Relaxed structures: I4/mcm Mo2B(211) on Fm-3m TiN(100)

2 cells of Mo2B(211) on 8 of TiN(100), with [11-3] along [010]; the film is strained by +4.6% and +3.3% in the plane and −2.4% along its normal. The learned potential PET-MAD placed the film on the substrate, for up to three pairs of terminations. DFT then relaxed up to 6 Å on each side of the interface, with the rest of the substrate held and the rest of the film rigid, and the same atoms of each slab alone.

The interface (24 B, 48 Mo, 48 N and 48 Ti atoms), relaxed in r2SCAN+rVV10:
168
Lattice="-5.9858 5.9858 0 -2.9929 -8.9787 0 0 0 38.4" pbc="T T F"
N -2.991 -5.986 7.254
N -5.984 -2.993 7.254
N -2.991 -2.993 7.254
N -5.984 0 7.254
N -2.991 0 7.254
N -5.984 2.992 7.254
N -2.991 2.993 7.254
N -5.984 5.985 7.254
Ti -4.489 -4.492 7.436
Ti -7.482 -1.499 7.436
Ti -4.489 -1.499 7.436
Ti -1.496 -1.499 7.436
Ti -7.482 1.494 7.436
Ti -4.489 1.494 7.436
Ti -1.496 1.494 7.436
Ti -4.489 4.487 7.436
Ti -2.995 -5.988 9.437
N -4.49 -4.491 9.417
N -1.497 -4.491 9.417
Ti -5.988 -2.995 9.437
Ti -2.995 -2.995 9.437
N -7.482 -1.498 9.417
N -4.49 -1.498 9.417
N -1.497 -1.498 9.417
Ti -5.988 -0.002 9.437
Ti -2.995 -0.002 9.437
Ti -0.002 -0.002 9.437
N -4.49 1.495 9.417
N -1.497 1.495 9.417
Ti -5.988 2.991 9.437
Ti -2.995 2.991 9.437
N -4.49 4.488 9.417
N -2.993 -5.987 11.547
Ti -4.492 -4.49 11.517
Ti -1.499 -4.49 11.517
N -5.986 -2.994 11.547
N -2.993 -2.994 11.547
Ti -7.485 -1.497 11.517
Ti -4.492 -1.497 11.517
Ti -1.499 -1.497 11.517
N -5.986 -0.001 11.547
N -2.993 -0.001 11.547
N -0.001 -0.001 11.547
Ti -4.492 1.496 11.517
Ti -1.499 1.496 11.517
N -5.986 2.992 11.547
N -2.993 2.992 11.547
Ti -4.492 4.489 11.517
Ti -5.982 -5.978 13.643
N -4.493 -4.493 13.647
N -1.499 -4.487 13.638
Ti -2.991 -3.011 13.647
N -7.488 -1.497 13.649
N -4.492 -1.501 13.605
N -1.502 -1.498 13.64
Ti -2.997 0.004 13.645
N -4.486 1.499 13.634
Ti -2.984 -5.995 13.67
Ti -6.003 -2.988 13.654
Ti -5.995 0.013 13.654
N -1.5 1.498 13.655
Ti -5.979 2.989 13.661
N -4.488 4.485 13.654
Ti -5.985 5.983 13.671
Ti -1.524 -4.464 15.736
Ti -4.495 -1.534 15.694
N -5.984 0.004 15.732
N -2.994 0.002 15.745
Ti -4.446 1.525 15.732
N -2.992 -8.975 15.806
Ti -4.478 -7.455 15.77
N -5.981 -5.982 15.826
N -2.987 -5.982 15.814
Ti -4.504 -4.518 15.797
N -5.998 -3.003 15.795
N -3.005 -3.001 15.767
Ti -7.501 -1.505 15.768
Ti -1.503 -1.485 15.76
N -5.989 2.992 15.777
Ti -4.485 4.477 15.801
N -4.487 -1.499 17.696
Ti -3.074 -0.049 17.803
Ti -5.933 0.059 17.783
Ti -2.854 -5.986 17.946
N -4.496 -4.526 17.927
Ti -6.032 -2.905 17.902
N -1.554 -1.483 17.874
Ti -0.047 -0.079 17.928
N -4.457 1.476 17.893
N -1.514 1.504 17.873
N -7.451 1.55 17.915
Ti -6.008 2.947 17.851
N -4.523 4.457 17.869
Ti -3.032 -2.996 17.955
N -7.455 -1.476 18.027
Ti -5.973 -5.924 18.175
B -1.551 1.302 19.371
Mo -4.88 4.153 19.949
B -3.264 -2.937 20.097
Mo -1.968 -1.052 20.062
Mo -6.455 -0.738 20.1
Mo -4.188 1.057 20.102
Mo -3.668 -5.33 20.326
Mo -7.141 1.977 20.342
Mo -5.486 -3.484 20.409
Mo -8.512 -2.245 20.548
B -5.929 -5.948 20.611
B -4.21 -1.497 20.702
B -7.349 -3.811 21.925
B -5.858 0.688 21.851
Mo -1.728 1.465 21.887
Mo -3.062 -2.989 22.17
Mo -4.611 2.643 22.245
Mo -0.637 -1.448 22.305
Mo -2.163 -5.94 22.362
Mo -6.066 -1.847 22.357
Mo -3.613 -0.305 22.647
Mo -5.11 -4.845 22.704
B -6.886 2.06 22.724
B -8.447 -2.392 22.811
B -3.873 -6.517 23.912
B -2.397 -1.829 24.014
Mo -5.745 0.557 24.136
Mo -7.275 -3.957 24.16
Mo -1.253 0.143 24.422
Mo -2.774 -4.409 24.468
Mo -4.689 -2.367 24.514
Mo -3.213 2.125 24.477
Mo -7.672 -1.315 24.834
Mo -6.176 3.174 24.834
B -5.126 -4.746 25.016
B -3.63 -0.257 25.016
B -6.41 -2.977 26.078
B -4.913 1.513 26.078
Mo -3.864 -6.41 26.258
Mo -2.368 -1.921 26.258
Mo -5.337 -0.844 26.597
Mo -7.316 1.098 26.629
Mo -3.841 3.645 26.597
Mo -5.82 5.588 26.629
Mo -4.28 -3.747 26.922
Mo -2.783 0.743 26.922
B -7.656 -1.363 27.086
B -6.159 3.126 27.086
B -3.165 -5.295 28.307
B -1.668 -0.805 28.307
Mo -6.422 -2.903 28.479
Mo -4.925 1.586 28.479
Mo -3.331 -7.785 28.783
Mo -1.835 -3.295 28.783
Mo -5.486 -5.883 28.852
Mo -3.989 -1.394 28.852
Mo -6.92 -0.209 28.971
Mo -5.424 4.281 28.971
B -4.176 -3.895 29.184
B -2.679 0.594 29.184
Mo -3.005 -5.415 30.582
Mo -1.509 -0.925 30.582
Mo -6.034 -4.16 30.746
B -5.802 -1.641 30.662
Mo -4.537 0.329 30.746
B -4.306 2.849 30.662
Mo -8.028 -2.298 30.882
Mo -6.532 2.191 30.882
Mo -3.586 -2.67 30.967
Mo -2.089 1.819 30.967
B -6.824 -0.207 31.192
B -5.327 4.282 31.192

The strained slab of I4/mcm Mo2B(211) alone (24 B and 48 Mo atoms), relaxed in r2SCAN+rVV10:
72
Lattice="-5.9858 5.9858 0 -2.9929 -8.9787 0 0 0 25.6" pbc="T T F"
B -3.188 -3.012 7.138
B -1.691 1.477 7.138
Mo -6.43 -0.51 7.359
Mo -4.933 3.979 7.359
Mo -3.483 -5.432 7.48
Mo -1.986 -0.943 7.481
B -5.726 -6.087 7.643
Mo -5.476 -3.581 7.607
B -4.23 -1.598 7.643
Mo -3.98 0.908 7.607
Mo -8.516 -2.32 7.755
Mo -7.02 2.17 7.755
B -7.353 -3.824 9.162
B -5.856 0.665 9.162
Mo -3.16 -2.996 9.358
Mo -1.664 1.493 9.358
Mo -6.063 -1.822 9.465
Mo -4.566 2.668 9.465
Mo -2.197 -5.9 9.573
Mo -0.7 -1.411 9.573
Mo -5.12 -4.824 9.894
Mo -3.624 -0.334 9.894
B -8.401 -2.385 10.03
B -6.904 2.104 10.03
B -3.867 -6.411 11.241
B -2.371 -1.922 11.241
Mo -7.265 -3.951 11.409
Mo -5.769 0.539 11.409
Mo -2.748 -4.372 11.713
Mo -1.252 0.117 11.713
Mo -4.688 -2.373 11.761
Mo -3.191 2.116 11.761
Mo -7.671 -1.316 12.09
Mo -6.175 3.173 12.09
B -5.125 -4.747 12.272
B -3.629 -0.258 12.272
B -6.409 -2.977 13.334
B -4.912 1.512 13.334
Mo -3.863 -6.411 13.514
Mo -2.367 -1.922 13.514
Mo -5.336 -0.845 13.853
Mo -7.315 1.098 13.885
Mo -3.84 3.644 13.853
Mo -5.819 5.587 13.885
Mo -4.279 -3.747 14.178
Mo -2.782 0.742 14.178
B -7.655 -1.364 14.342
B -6.158 3.126 14.342
B -3.164 -5.295 15.563
B -1.667 -0.806 15.563
Mo -6.421 -2.904 15.735
Mo -4.924 1.586 15.735
Mo -3.33 -7.785 16.039
Mo -1.834 -3.296 16.039
Mo -5.485 -5.884 16.108
Mo -3.988 -1.395 16.108
Mo -6.919 -0.209 16.227
Mo -5.423 4.28 16.227
B -4.175 -3.896 16.44
B -2.678 0.593 16.44
Mo -3.004 -5.415 17.838
Mo -1.508 -0.926 17.838
B -5.801 -1.641 17.918
B -4.305 2.848 17.918
Mo -6.033 -4.161 18.002
Mo -4.536 0.329 18.002
Mo -8.027 -2.299 18.138
Mo -6.531 2.191 18.138
Mo -3.585 -2.671 18.223
Mo -2.088 1.818 18.223
B -6.823 -0.208 18.448
B -5.326 4.281 18.448
